Relaxed structures from a DFT study of these cases:
- a layer of atomic H on the Mo(110) surface; 10.7 H atoms/nm²
- subsurface interstitial H under the Mo(110) surface
- inward diffusion of H at the Mo(110) surface
- outward diffusion of H at the Mo(110) surface
- the transition state for diffusion of H into the Mo(110) surface

They can include metastable forms, forms that only their symmetry keeps from distorting, and reference structures, such as a clean host or a free molecule. Many lattices were held, and may come from another functional. Learned potentials proposed many of the starting structures, and made any amorphous part.

A slab (6 H and 48 Mo atoms), relaxed in rev-vdW-DF2 with the first 16 atoms held:
54
Lattice="7.7127 0 0 -2.5709 7.2716 0 0 0 24.6" pbc="T T F"
Mo 0 0 5.5
Mo 2.571 0.909 5.5
Mo 5.142 1.818 5.5
Mo 0 2.727 5.5
Mo 2.571 3.636 5.5
Mo 5.142 4.545 5.5
Mo 0 5.454 5.5
Mo 2.571 6.363 5.5
Mo 3.856 0 7.727
Mo 6.427 0.909 7.727
Mo 1.286 1.818 7.727
Mo 3.856 2.727 7.727
Mo -1.286 3.636 7.727
Mo 1.286 4.545 7.727
Mo 3.856 5.454 7.727
Mo -1.286 6.363 7.727
Mo 0.001 0.002 9.955
Mo 2.573 0.908 9.959
Mo 5.142 1.817 9.956
Mo -0.001 2.729 9.959
Mo 2.569 3.634 9.956
Mo 5.139 4.545 9.959
Mo -0.001 5.454 9.956
Mo 2.572 6.36 9.959
Mo 6.426 0.907 12.187
Mo 1.284 1.816 12.188
Mo 3.854 2.723 12.19
Mo 6.426 3.632 12.187
Mo 1.283 4.542 12.19
Mo 3.852 5.448 12.186
Mo -1.288 6.361 12.187
Mo 1.282 7.269 12.187
Mo 2.561 0.909 14.431
Mo 5.132 1.819 14.416
Mo 0.003 2.718 14.431
Mo 2.575 3.643 14.43
Mo 5.15 4.541 14.424
Mo 0.004 5.445 14.416
Mo 2.565 6.37 14.424
Mo 5.139 7.269 14.412
Mo 3.896 0.006 16.595
Mo 6.45 0.947 16.596
Mo 1.285 1.817 16.588
Mo 3.849 2.724 16.629
Mo -1.293 3.675 16.595
Mo 1.285 4.537 16.629
Mo 3.87 5.473 16.599
Mo -1.257 6.396 16.596
H 0.365 0.516 17.713
H 4.784 1.307 17.709
H 2.184 3.088 17.728
H 4.747 4.036 17.708
H -0.362 4.946 17.709
H 2.222 5.82 17.708

A slab (6 H and 48 Mo atoms), relaxed in rev-vdW-DF2 with the first 16 atoms held:
54
Lattice="7.7127 0 0 -2.5709 7.2716 0 0 0 24.6" pbc="T T F"
Mo 0 0 5.5
Mo 2.571 0.909 5.5
Mo 5.142 1.818 5.5
Mo 0 2.727 5.5
Mo 2.571 3.636 5.5
Mo 5.142 4.545 5.5
Mo 0 5.454 5.5
Mo 2.571 6.363 5.5
Mo 3.856 0 7.727
Mo 6.427 0.909 7.727
Mo 1.286 1.818 7.727
Mo 3.856 2.727 7.727
Mo -1.286 3.636 7.727
Mo 1.286 4.545 7.727
Mo 3.856 5.454 7.727
Mo -1.286 6.363 7.727
Mo 0 0.003 9.956
Mo 2.572 0.909 9.958
Mo 5.142 1.817 9.955
Mo -0.001 2.726 9.959
Mo 2.569 3.634 9.956
Mo 5.141 4.545 9.959
Mo 0.001 5.453 9.956
Mo 2.57 6.36 9.96
Mo 6.425 0.906 12.19
Mo 1.283 1.815 12.191
Mo 3.85 2.72 12.188
Mo 6.422 3.632 12.185
Mo 1.281 4.542 12.192
Mo 3.853 5.45 12.184
Mo -1.285 6.362 12.184
Mo 1.283 7.271 12.187
Mo 2.565 0.913 14.438
Mo 5.137 1.819 14.421
Mo -0.004 2.715 14.439
Mo 2.573 3.642 14.427
Mo 5.145 4.549 14.409
Mo -0.001 5.447 14.41
Mo 2.563 6.359 14.434
Mo 5.137 7.27 14.414
Mo 3.87 0.026 16.604
Mo 6.442 0.945 16.625
Mo 1.295 1.813 16.631
Mo 3.855 2.736 16.603
Mo 6.404 3.687 16.589
Mo 1.312 4.562 16.629
Mo 3.877 5.46 16.581
Mo -1.266 6.364 16.587
H 0.381 0.392 17.689
H 4.772 1.309 17.716
H -0.432 2.321 17.656
H 2.213 3.12 17.73
H -0.358 4.947 17.703
H 2.23 5.851 17.693

A slab (6 H and 48 Mo atoms), relaxed in rev-vdW-DF2 with the first 16 atoms held:
54
Lattice="7.7127 0 0 -2.5709 7.2716 0 0 0 24.6" pbc="T T F"
Mo 0 0 5.5
Mo 2.571 0.909 5.5
Mo 5.142 1.818 5.5
Mo 0 2.727 5.5
Mo 2.571 3.636 5.5
Mo 5.142 4.545 5.5
Mo 0 5.454 5.5
Mo 2.571 6.363 5.5
Mo 3.856 0 7.727
Mo 6.427 0.909 7.727
Mo 1.286 1.818 7.727
Mo 3.856 2.727 7.727
Mo -1.286 3.636 7.727
Mo 1.286 4.545 7.727
Mo 3.856 5.454 7.727
Mo -1.286 6.363 7.727
Mo 0.002 0.001 9.957
Mo 2.573 0.909 9.958
Mo 5.142 1.818 9.955
Mo 0 2.726 9.959
Mo 2.569 3.633 9.956
Mo 5.141 4.546 9.96
Mo 0 5.454 9.954
Mo 2.572 6.364 9.959
Mo 3.861 0.006 12.188
Mo 6.43 0.914 12.191
Mo 1.287 1.821 12.191
Mo 3.858 2.727 12.189
Mo -1.285 3.636 12.184
Mo 1.287 4.546 12.185
Mo 3.858 5.457 12.184
Mo -1.28 6.368 12.188
Mo 2.566 0.913 14.437
Mo 5.145 1.818 14.432
Mo 0.009 2.73 14.44
Mo 2.582 3.632 14.415
Mo 5.151 4.542 14.419
Mo -0.002 5.462 14.401
Mo 2.571 6.357 14.424
Mo 5.13 7.271 14.428
Mo 6.434 0.913 16.64
Mo 1.294 1.814 16.63
Mo 3.859 2.72 16.625
Mo 6.41 3.631 16.572
Mo 1.237 4.52 16.585
Mo 3.843 5.45 16.574
Mo -1.321 6.336 16.597
Mo 1.287 7.212 16.622
H 0.371 0.518 17.73
H 3.031 1.329 17.676
H 5.537 2.369 17.725
H 2.185 3.251 17.685
H 0.33 5.928 17.706
H 2.951 6.888 17.717

A slab (6 H and 48 Mo atoms), relaxed in rev-vdW-DF2 with the first 16 atoms held:
54
Lattice="7.7127 0 0 -2.5709 7.2716 0 0 0 24.6" pbc="T T F"
Mo 0 0 5.5
Mo 2.571 0.909 5.5
Mo 5.142 1.818 5.5
Mo 0 2.727 5.5
Mo 2.571 3.636 5.5
Mo 5.142 4.545 5.5
Mo 0 5.454 5.5
Mo 2.571 6.363 5.5
Mo 3.856 0 7.727
Mo 6.427 0.909 7.727
Mo 1.286 1.818 7.727
Mo 3.856 2.727 7.727
Mo -1.286 3.636 7.727
Mo 1.286 4.545 7.727
Mo 3.856 5.454 7.727
Mo -1.286 6.363 7.727
Mo 7.711 0 9.956
Mo 2.57 0.909 9.959
Mo 5.142 1.817 9.956
Mo 0.001 2.728 9.96
Mo 2.57 3.636 9.956
Mo 5.141 4.544 9.959
Mo 0 5.453 9.956
Mo 2.572 6.364 9.96
Mo 3.857 0.003 12.187
Mo 6.429 0.912 12.189
Mo 1.287 1.82 12.187
Mo 3.859 2.731 12.185
Mo -1.285 3.639 12.187
Mo 1.287 4.548 12.189
Mo 3.858 5.456 12.187
Mo -1.283 6.367 12.185
Mo 2.567 0.905 14.425
Mo 5.139 1.816 14.419
Mo 0.006 2.736 14.435
Mo 2.569 3.633 14.419
Mo 5.138 4.541 14.425
Mo -0.003 5.452 14.419
Mo 2.576 6.371 14.435
Mo 5.14 7.269 14.419
Mo 6.401 0.871 16.62
Mo 1.281 1.787 16.597
Mo 3.841 2.704 16.6
Mo 6.398 3.622 16.597
Mo 1.259 4.507 16.62
Mo 3.852 5.423 16.597
Mo -1.301 6.34 16.6
Mo 1.257 7.258 16.597
H 0.354 0.498 17.702
H 5.492 2.319 17.702
H 0.357 3.234 17.694
H 2.925 4.133 17.702
H 0.351 5.955 17.702
H 2.928 6.869 17.694

A slab (6 H and 48 Mo atoms), relaxed in rev-vdW-DF2 with the first 16 atoms held:
54
Lattice="7.7127 0 0 -2.5709 7.2716 0 0 0 24.6" pbc="T T F"
Mo 0 0 5.5
Mo 2.571 0.909 5.5
Mo 5.142 1.818 5.5
Mo 0 2.727 5.5
Mo 2.571 3.636 5.5
Mo 5.142 4.545 5.5
Mo 0 5.454 5.5
Mo 2.571 6.363 5.5
Mo 3.856 0 7.727
Mo 6.427 0.909 7.727
Mo 1.286 1.818 7.727
Mo 3.856 2.727 7.727
Mo -1.286 3.636 7.727
Mo 1.286 4.545 7.727
Mo 3.856 5.454 7.727
Mo -1.286 6.363 7.727
Mo 0.003 0.001 9.952
Mo 2.571 0.907 9.962
Mo 5.142 1.818 9.959
Mo -0.001 2.729 9.957
Mo 2.569 3.634 9.955
Mo 5.139 4.545 9.961
Mo 0.002 5.454 9.958
Mo 2.573 6.363 9.959
Mo 3.858 0.004 12.191
Mo 6.432 0.909 12.185
Mo 1.281 1.821 12.185
Mo 3.857 2.728 12.189
Mo -1.282 3.638 12.185
Mo 1.284 4.548 12.187
Mo 3.86 5.455 12.183
Mo -1.285 6.366 12.187
Mo 2.525 0.899 14.415
Mo 5.182 1.834 14.403
Mo 0.013 2.735 14.439
Mo 2.57 3.642 14.417
Mo 5.15 4.542 14.426
Mo -0.006 5.455 14.418
Mo 2.573 6.362 14.432
Mo 5.128 7.265 14.427
H 3.881 1.35 15.629
Mo 1.278 1.807 16.619
Mo 6.41 3.644 16.588
Mo 1.256 4.482 16.627
Mo 3.839 5.463 16.595
Mo -1.31 6.361 16.619
Mo 6.445 0.918 16.672
Mo 3.827 2.855 16.678
Mo 1.286 7.125 16.674
H 5.49 2.351 17.72
H 0.364 0.538 17.76
H 2.166 3.092 17.79
H 0.337 5.866 17.763
H 2.972 6.904 17.769

A slab (6 H and 48 Mo atoms), relaxed in rev-vdW-DF2 with the first 16 atoms held:
54
Lattice="7.7127 0 0 -2.5709 7.2716 0 0 0 24.6" pbc="T T F"
Mo 0 0 5.5
Mo 2.571 0.909 5.5
Mo 5.142 1.818 5.5
Mo 0 2.727 5.5
Mo 2.571 3.636 5.5
Mo 5.142 4.545 5.5
Mo 0 5.454 5.5
Mo 2.571 6.363 5.5
Mo 3.856 0 7.727
Mo 6.427 0.909 7.727
Mo 1.286 1.818 7.727
Mo 3.856 2.727 7.727
Mo -1.286 3.636 7.727
Mo 1.286 4.545 7.727
Mo 3.856 5.454 7.727
Mo -1.286 6.363 7.727
Mo 0.001 0.001 9.956
Mo 2.572 0.907 9.959
Mo 5.142 1.817 9.955
Mo 0 2.729 9.961
Mo 2.568 3.635 9.953
Mo 5.14 4.545 9.959
Mo 0.001 5.453 9.953
Mo 2.573 6.364 9.96
Mo 3.855 0.002 12.19
Mo 6.425 0.909 12.18
Mo 1.286 1.816 12.189
Mo 3.848 2.729 12.179
Mo 6.425 3.636 12.185
Mo 1.29 4.55 12.188
Mo 3.857 5.455 12.185
Mo -1.278 6.359 12.179
Mo 2.556 0.91 14.443
Mo 5.091 1.834 14.413
Mo 0.043 2.783 14.433
Mo 2.579 3.639 14.418
Mo 5.147 4.531 14.425
Mo 0.001 5.464 14.418
Mo 2.561 6.357 14.447
Mo -2.549 7.215 14.417
H 6.749 1.357 15.078
Mo 1.305 1.818 16.616
Mo 3.847 2.711 16.628
Mo 6.401 3.657 16.59
Mo 1.254 4.512 16.629
Mo 3.841 5.44 16.587
Mo -1.302 6.351 16.632
Mo 1.278 7.234 16.615
Mo 6.422 0.884 16.781
H 2.198 3.106 17.742
H 0.349 5.945 17.724
H 0.402 0.543 17.79
H 5.52 2.37 17.765
H 2.947 6.865 17.808

A slab (6 H and 48 Mo atoms), relaxed in rev-vdW-DF2 with the first 16 atoms held:
54
Lattice="7.7127 0 0 -2.5709 7.2716 0 0 0 24.6" pbc="T T F"
Mo 0 0 5.5
Mo 2.571 0.909 5.5
Mo 5.142 1.818 5.5
Mo 0 2.727 5.5
Mo 2.571 3.636 5.5
Mo 5.142 4.545 5.5
Mo 0 5.454 5.5
Mo 2.571 6.363 5.5
Mo 3.856 0 7.727
Mo 6.427 0.909 7.727
Mo 1.286 1.818 7.727
Mo 3.856 2.727 7.727
Mo -1.286 3.636 7.727
Mo 1.286 4.545 7.727
Mo 3.856 5.454 7.727
Mo -1.286 6.363 7.727
Mo 0.002 0.003 9.956
Mo 2.573 0.909 9.96
Mo 5.14 1.818 9.954
Mo 0 2.728 9.96
Mo 2.569 3.635 9.957
Mo 5.14 4.545 9.961
Mo 0.001 5.452 9.953
Mo 2.573 6.363 9.96
Mo 3.857 0.005 12.189
Mo 6.428 0.911 12.183
Mo 1.286 1.818 12.187
Mo 3.858 2.728 12.187
Mo -1.284 3.636 12.186
Mo 1.287 4.544 12.187
Mo 3.858 5.453 12.182
Mo -1.282 6.365 12.18
Mo 0 0.007 14.381
Mo 2.566 0.911 14.441
Mo 5.153 1.813 14.432
Mo 0.006 2.734 14.443
Mo 2.573 3.63 14.401
Mo 5.147 4.538 14.423
Mo -0.008 5.46 14.417
Mo 2.562 6.367 14.427
H 4.826 6.819 16.192
Mo 1.31 1.839 16.588
Mo 3.855 2.696 16.626
Mo 6.401 3.668 16.598
Mo 1.24 4.501 16.619
Mo 3.77 5.343 16.566
Mo 1.315 7.243 16.626
Mo 6.379 1.004 16.707
Mo -1.167 6.333 16.665
H 2.21 3.125 17.719
H 2.956 6.9 17.726
H 0.421 0.604 17.771
H 5.542 2.409 17.801
H 0.408 5.987 17.801

A slab (6 H and 48 Mo atoms), relaxed in rev-vdW-DF2 with the first 16 atoms held:
54
Lattice="7.7127 0 0 -2.5709 7.2716 0 0 0 24.6" pbc="T T F"
Mo 0 0 5.5
Mo 2.571 0.909 5.5
Mo 5.142 1.818 5.5
Mo 0 2.727 5.5
Mo 2.571 3.636 5.5
Mo 5.142 4.545 5.5
Mo 0 5.454 5.5
Mo 2.571 6.363 5.5
Mo 3.856 0 7.727
Mo 6.427 0.909 7.727
Mo 1.286 1.818 7.727
Mo 3.856 2.727 7.727
Mo -1.286 3.636 7.727
Mo 1.286 4.545 7.727
Mo 3.856 5.454 7.727
Mo -1.286 6.363 7.727
Mo 0.003 0.004 9.958
Mo 2.567 0.914 9.955
Mo 5.145 1.82 9.958
Mo -0.005 2.721 9.962
Mo 2.571 3.634 9.956
Mo 5.148 4.543 9.955
Mo 0 5.456 9.955
Mo 2.574 6.365 9.952
Mo 3.824 0.059 12.176
Mo 6.434 0.921 12.206
Mo 1.282 1.812 12.201
Mo 3.854 2.735 12.2
Mo 6.423 3.631 12.197
Mo 1.248 4.49 12.178
Mo 3.921 5.444 12.171
Mo -1.274 6.367 12.2
H 2.248 5.906 12.804
Mo 5.147 1.826 14.444
Mo 2.579 3.628 14.443
Mo 5.148 4.543 14.448
Mo -0.012 5.463 14.441
Mo 5.138 7.271 14.446
Mo 2.569 0.915 14.464
Mo 0.008 2.734 14.466
Mo 2.586 6.388 14.544
Mo 1.297 1.822 16.62
Mo 3.852 2.714 16.628
Mo 6.409 3.647 16.599
Mo 1.254 4.516 16.635
Mo 3.863 5.442 16.633
Mo -1.299 6.361 16.628
Mo 6.434 0.916 16.678
Mo 1.275 7.25 16.662
H 5.523 2.35 17.738
H 2.214 3.138 17.739
H 0.334 5.935 17.743
H 0.38 0.541 17.755
H 2.96 6.889 17.752

A slab (6 H and 48 Mo atoms), relaxed in rev-vdW-DF2 with the first 16 atoms held:
54
Lattice="7.7127 0 0 -2.5709 7.2716 0 0 0 24.6" pbc="T T F"
Mo 0 0 5.5
Mo 2.571 0.909 5.5
Mo 5.142 1.818 5.5
Mo 0 2.727 5.5
Mo 2.571 3.636 5.5
Mo 5.142 4.545 5.5
Mo 0 5.454 5.5
Mo 2.571 6.363 5.5
Mo 3.856 0 7.727
Mo 6.427 0.909 7.727
Mo 1.286 1.818 7.727
Mo 3.856 2.727 7.727
Mo -1.286 3.636 7.727
Mo 1.286 4.545 7.727
Mo 3.856 5.454 7.727
Mo -1.286 6.363 7.727
Mo 0.006 0.005 9.956
Mo 2.57 0.909 9.962
Mo 5.144 1.817 9.958
Mo -0.005 2.723 9.961
Mo 2.57 3.632 9.956
Mo 5.145 4.543 9.954
Mo -0.004 5.457 9.95
Mo 2.572 6.365 9.96
Mo 3.91 5.473 12.148
Mo 3.854 0.014 12.194
Mo 6.426 0.916 12.206
Mo 1.286 1.813 12.203
Mo 3.857 2.717 12.196
Mo 6.418 3.631 12.194
Mo 1.233 4.528 12.155
Mo -1.275 6.373 12.199
H 2.576 5.018 13.326
Mo 5.143 1.829 14.447
Mo -0.013 5.455 14.437
Mo 5.136 7.267 14.444
Mo 2.562 0.903 14.463
Mo -0.001 2.731 14.46
Mo 2.573 3.584 14.481
Mo 5.151 4.544 14.453
Mo 2.566 6.426 14.514
Mo 1.289 1.811 16.627
Mo 6.4 3.643 16.603
Mo 1.244 4.511 16.634
Mo 3.858 5.439 16.615
Mo -1.302 6.359 16.635
Mo 6.431 0.911 16.676
Mo 3.846 2.707 16.651
Mo 1.269 7.252 16.654
H 5.535 2.343 17.747
H 2.197 3.132 17.747
H 0.334 5.941 17.743
H 2.955 6.873 17.737
H 0.364 0.537 17.765

A slab (6 H and 48 Mo atoms), relaxed in rev-vdW-DF2 with the first 16 atoms held:
54
Lattice="7.7127 0 0 -2.5709 7.2716 0 0 0 24.6" pbc="T T F"
Mo 0 0 5.5
Mo 2.571 0.909 5.5
Mo 5.142 1.818 5.5
Mo 0 2.727 5.5
Mo 2.571 3.636 5.5
Mo 5.142 4.545 5.5
Mo 0 5.454 5.5
Mo 2.571 6.363 5.5
Mo 3.856 0 7.727
Mo 6.427 0.909 7.727
Mo 1.286 1.818 7.727
Mo 3.856 2.727 7.727
Mo -1.286 3.636 7.727
Mo 1.286 4.545 7.727
Mo 3.856 5.454 7.727
Mo -1.286 6.363 7.727
Mo 5.137 1.821 9.947
Mo -2.565 7.269 9.947
Mo 2.571 0.907 9.962
Mo 0.001 2.73 9.96
Mo 2.568 3.635 9.96
Mo 5.14 4.545 9.963
Mo 0.002 5.453 9.96
Mo 2.57 6.359 9.955
Mo 6.411 0.888 12.119
Mo 3.855 0.004 12.2
Mo 1.298 1.821 12.192
Mo 3.856 2.73 12.194
Mo -1.287 3.648 12.188
Mo 1.29 4.549 12.195
Mo 3.86 5.454 12.196
Mo -1.278 6.367 12.195
H 6.782 1.407 13.836
Mo 2.587 3.646 14.434
Mo 5.154 4.538 14.443
Mo 0.004 5.475 14.432
Mo 2.564 0.918 14.459
Mo 5.097 1.837 14.468
Mo 0.055 2.798 14.497
Mo 2.567 6.36 14.455
Mo -2.548 7.225 14.471
Mo 1.306 1.815 16.628
Mo 3.856 2.719 16.648
Mo 6.406 3.654 16.608
Mo 1.267 4.522 16.638
Mo 3.856 5.446 16.605
Mo -1.291 6.359 16.65
Mo 1.287 7.245 16.634
Mo 6.438 0.913 16.696
H 2.194 3.139 17.748
H 0.374 5.941 17.741
H 2.964 6.891 17.75
H 0.388 0.54 17.774
H 5.531 2.354 17.757

A slab (6 H and 48 Mo atoms), relaxed in rev-vdW-DF2 with the first 16 atoms held:
54
Lattice="7.7127 0 0 -2.5709 7.2716 0 0 0 24.6" pbc="T T F"
Mo 0 0 5.5
Mo 2.571 0.909 5.5
Mo 5.142 1.818 5.5
Mo 0 2.727 5.5
Mo 2.571 3.636 5.5
Mo 5.142 4.545 5.5
Mo 0 5.454 5.5
Mo 2.571 6.363 5.5
Mo 3.856 0 7.727
Mo 6.427 0.909 7.727
Mo 1.286 1.818 7.727
Mo 3.856 2.727 7.727
Mo -1.286 3.636 7.727
Mo 1.286 4.545 7.727
Mo 3.856 5.454 7.727
Mo -1.286 6.363 7.727
Mo 0 -0.001 9.956
Mo 2.577 0.902 9.956
Mo 5.14 1.815 9.957
Mo -0.002 2.725 9.953
Mo 2.569 3.633 9.956
Mo 5.133 4.548 9.955
Mo -0.001 5.454 9.956
Mo 2.577 6.369 9.961
Mo 3.862 0.01 12.199
Mo 6.421 0.901 12.207
Mo 1.323 1.762 12.176
Mo 3.848 2.728 12.2
Mo 6.362 3.652 12.172
Mo 1.325 4.6 12.181
Mo 3.862 5.463 12.195
Mo -1.279 6.359 12.2
H 0.316 3.176 12.793
Mo 5.139 1.813 14.444
Mo 2.584 3.632 14.443
Mo 5.146 4.536 14.448
Mo -0.007 5.466 14.441
Mo 5.13 7.257 14.445
Mo 2.564 0.909 14.463
Mo -0.005 2.714 14.544
Mo 2.57 6.366 14.461
Mo 1.3 1.806 16.647
Mo 3.85 2.71 16.63
Mo 6.394 3.643 16.626
Mo 1.256 4.508 16.638
Mo 3.849 5.437 16.601
Mo -1.301 6.357 16.63
Mo 1.279 7.235 16.631
Mo 6.432 0.905 16.679
H 5.513 2.327 17.749
H 0.335 5.934 17.732
H 2.945 6.865 17.729
H 0.368 0.521 17.766
H 2.214 3.131 17.751

A slab (6 H and 48 Mo atoms), relaxed in rev-vdW-DF2 with the first 16 atoms held:
54
Lattice="7.7127 0 0 -2.5709 7.2716 0 0 0 24.6" pbc="T T F"
Mo 0 0 5.5
Mo 2.571 0.909 5.5
Mo 5.142 1.818 5.5
Mo 0 2.727 5.5
Mo 2.571 3.636 5.5
Mo 5.142 4.545 5.5
Mo 0 5.454 5.5
Mo 2.571 6.363 5.5
Mo 3.856 0 7.727
Mo 6.427 0.909 7.727
Mo 1.286 1.818 7.727
Mo 3.856 2.727 7.727
Mo -1.286 3.636 7.727
Mo 1.286 4.545 7.727
Mo 3.856 5.454 7.727
Mo -1.286 6.363 7.727
Mo 0.002 0.002 9.954
Mo 2.571 0.906 9.959
Mo 5.142 1.82 9.957
Mo -0.001 2.726 9.957
Mo 2.569 3.634 9.956
Mo 5.141 4.547 9.961
Mo 0 5.454 9.954
Mo 2.572 6.364 9.957
Mo 3.855 0.001 12.187
Mo 6.427 0.911 12.188
Mo 1.283 1.816 12.188
Mo 3.857 2.726 12.186
Mo -1.284 3.638 12.185
Mo 1.287 4.543 12.184
Mo 3.86 5.459 12.183
Mo -1.283 6.367 12.189
Mo 2.567 0.914 14.431
Mo 5.141 1.815 14.419
Mo 0.004 2.735 14.432
Mo 2.575 3.63 14.401
Mo 5.148 4.536 14.424
Mo -0.007 5.466 14.414
Mo 2.573 6.361 14.42
Mo 5.133 7.266 14.434
Mo 6.412 0.912 16.641
Mo 1.269 1.823 16.631
Mo 3.86 2.752 16.592
Mo 6.411 3.646 16.571
Mo 1.273 4.49 16.581
Mo 3.854 5.454 16.575
Mo -1.302 6.353 16.623
Mo 1.302 7.199 16.622
H 2.346 0.553 17.593
H 5.506 2.362 17.704
H 2.188 3.137 17.725
H 0.407 5.821 17.689
H 2.966 6.897 17.738
H 0.244 0.617 17.753

A slab (6 H and 48 Mo atoms), relaxed in rev-vdW-DF2 with the first 16 atoms held:
54
Lattice="7.7127 0 0 -2.5709 7.2716 0 0 0 24.6" pbc="T T F"
Mo 0 0 5.5
Mo 2.571 0.909 5.5
Mo 5.142 1.818 5.5
Mo 0 2.727 5.5
Mo 2.571 3.636 5.5
Mo 5.142 4.545 5.5
Mo 0 5.454 5.5
Mo 2.571 6.363 5.5
Mo 3.856 0 7.727
Mo 6.427 0.909 7.727
Mo 1.286 1.818 7.727
Mo 3.856 2.727 7.727
Mo -1.286 3.636 7.727
Mo 1.286 4.545 7.727
Mo 3.856 5.454 7.727
Mo -1.286 6.363 7.727
Mo 0.003 0 9.954
Mo 2.571 0.907 9.961
Mo 5.143 1.818 9.957
Mo -0.001 2.727 9.958
Mo 2.567 3.634 9.953
Mo 5.141 4.546 9.96
Mo 0.001 5.453 9.957
Mo 2.572 6.362 9.958
Mo 3.856 0.004 12.186
Mo 6.429 0.909 12.185
Mo 1.286 1.819 12.191
Mo 3.856 2.728 12.179
Mo -1.285 3.637 12.185
Mo 1.285 4.546 12.187
Mo 3.86 5.456 12.183
Mo -1.282 6.368 12.187
Mo 2.56 0.91 14.439
Mo 5.152 1.831 14.385
Mo 0.006 2.726 14.448
Mo 2.578 3.633 14.417
Mo 5.15 4.538 14.418
Mo -0.004 5.46 14.399
Mo 2.574 6.354 14.428
Mo 5.127 7.27 14.431
H 4.811 1.342 16.181
Mo 1.31 1.81 16.623
Mo 3.78 2.831 16.642
Mo -1.287 3.664 16.568
Mo 1.261 4.48 16.615
Mo 3.834 5.465 16.592
Mo -1.321 6.356 16.613
Mo 1.229 7.135 16.622
Mo 6.513 0.884 16.715
H 0.293 5.863 17.706
H 0.403 0.556 17.802
H 5.583 2.402 17.752
H 2.163 3.094 17.812
H 2.967 6.872 17.753

A slab (6 H and 48 Mo atoms), relaxed in rev-vdW-DF2 with the first 16 atoms held:
54
Lattice="7.7127 0 0 -2.5709 7.2716 0 0 0 24.6" pbc="T T F"
Mo 0 0 5.5
Mo 2.571 0.909 5.5
Mo 5.142 1.818 5.5
Mo 0 2.727 5.5
Mo 2.571 3.636 5.5
Mo 5.142 4.545 5.5
Mo 0 5.454 5.5
Mo 2.571 6.363 5.5
Mo 3.856 0 7.727
Mo 6.427 0.909 7.727
Mo 1.286 1.818 7.727
Mo 3.856 2.727 7.727
Mo -1.286 3.636 7.727
Mo 1.286 4.545 7.727
Mo 3.856 5.454 7.727
Mo -1.286 6.363 7.727
Mo 0.003 0.001 9.955
Mo 2.573 0.908 9.958
Mo 5.141 1.815 9.956
Mo -0.001 2.728 9.961
Mo 2.568 3.633 9.956
Mo 5.141 4.543 9.959
Mo 0.001 5.456 9.955
Mo 2.574 6.362 9.959
Mo 3.857 0.002 12.19
Mo 6.426 0.907 12.189
Mo 1.285 1.815 12.187
Mo 3.855 2.724 12.187
Mo 6.426 3.633 12.182
Mo 1.288 4.543 12.187
Mo 3.858 5.454 12.182
Mo -1.281 6.367 12.185
Mo 2.57 0.904 14.446
Mo 5.147 1.825 14.427
Mo 0.017 2.722 14.426
Mo 2.578 3.638 14.412
Mo 5.15 4.537 14.406
Mo -0.003 5.447 14.406
Mo 2.561 6.373 14.424
Mo 5.133 7.269 14.421
Mo 6.434 0.897 16.634
Mo 1.275 1.824 16.597
Mo 3.835 2.732 16.635
Mo 6.417 3.654 16.571
Mo 1.252 4.524 16.591
Mo 3.886 5.438 16.576
Mo -1.264 6.395 16.603
Mo 1.295 7.263 16.619
H 0.4 0.539 17.736
H 4.725 1.402 17.697
H 2.177 3.106 17.725
H 4.768 4.024 17.714
H 0.351 5.965 17.716
H 3.036 6.774 17.683

A slab (6 H and 48 Mo atoms), relaxed in rev-vdW-DF2 with the first 16 atoms held:
54
Lattice="7.7127 0 0 -2.5709 7.2716 0 0 0 24.6" pbc="T T F"
Mo 0 0 5.5
Mo 2.571 0.909 5.5
Mo 5.142 1.818 5.5
Mo 0 2.727 5.5
Mo 2.571 3.636 5.5
Mo 5.142 4.545 5.5
Mo 0 5.454 5.5
Mo 2.571 6.363 5.5
Mo 3.856 0 7.727
Mo 6.427 0.909 7.727
Mo 1.286 1.818 7.727
Mo 3.856 2.727 7.727
Mo -1.286 3.636 7.727
Mo 1.286 4.545 7.727
Mo 3.856 5.454 7.727
Mo -1.286 6.363 7.727
Mo 2.574 3.631 9.947
Mo -0.004 5.457 9.946
Mo 0.001 0.002 9.961
Mo 2.573 0.909 9.963
Mo 5.143 1.816 9.961
Mo -0.003 2.725 9.959
Mo 5.141 4.546 9.963
Mo 2.575 6.367 9.954
Mo 1.303 4.569 12.116
Mo 3.857 0.007 12.2
Mo 6.425 0.908 12.195
Mo 1.288 1.805 12.193
Mo 3.857 2.724 12.193
Mo 6.417 3.635 12.188
Mo 3.862 5.457 12.195
Mo -1.285 6.365 12.193
H 0.948 4.07 13.83
Mo 5.137 1.805 14.445
Mo 5.153 4.533 14.438
Mo 5.123 7.253 14.446
Mo 2.559 0.916 14.456
Mo -0.034 2.668 14.491
Mo 2.63 3.615 14.46
Mo -0.037 5.504 14.459
Mo 2.573 6.37 14.454
Mo 1.292 1.807 16.623
Mo 3.842 2.708 16.648
Mo 6.393 3.641 16.599
Mo 3.845 5.439 16.605
Mo -1.301 6.352 16.649
Mo 1.274 7.233 16.642
Mo 6.418 0.896 16.676
Mo 1.241 4.512 16.655
H 5.534 2.333 17.741
H 2.949 6.866 17.745
H 0.355 0.544 17.755
H 2.191 3.117 17.754
H 0.352 5.941 17.763
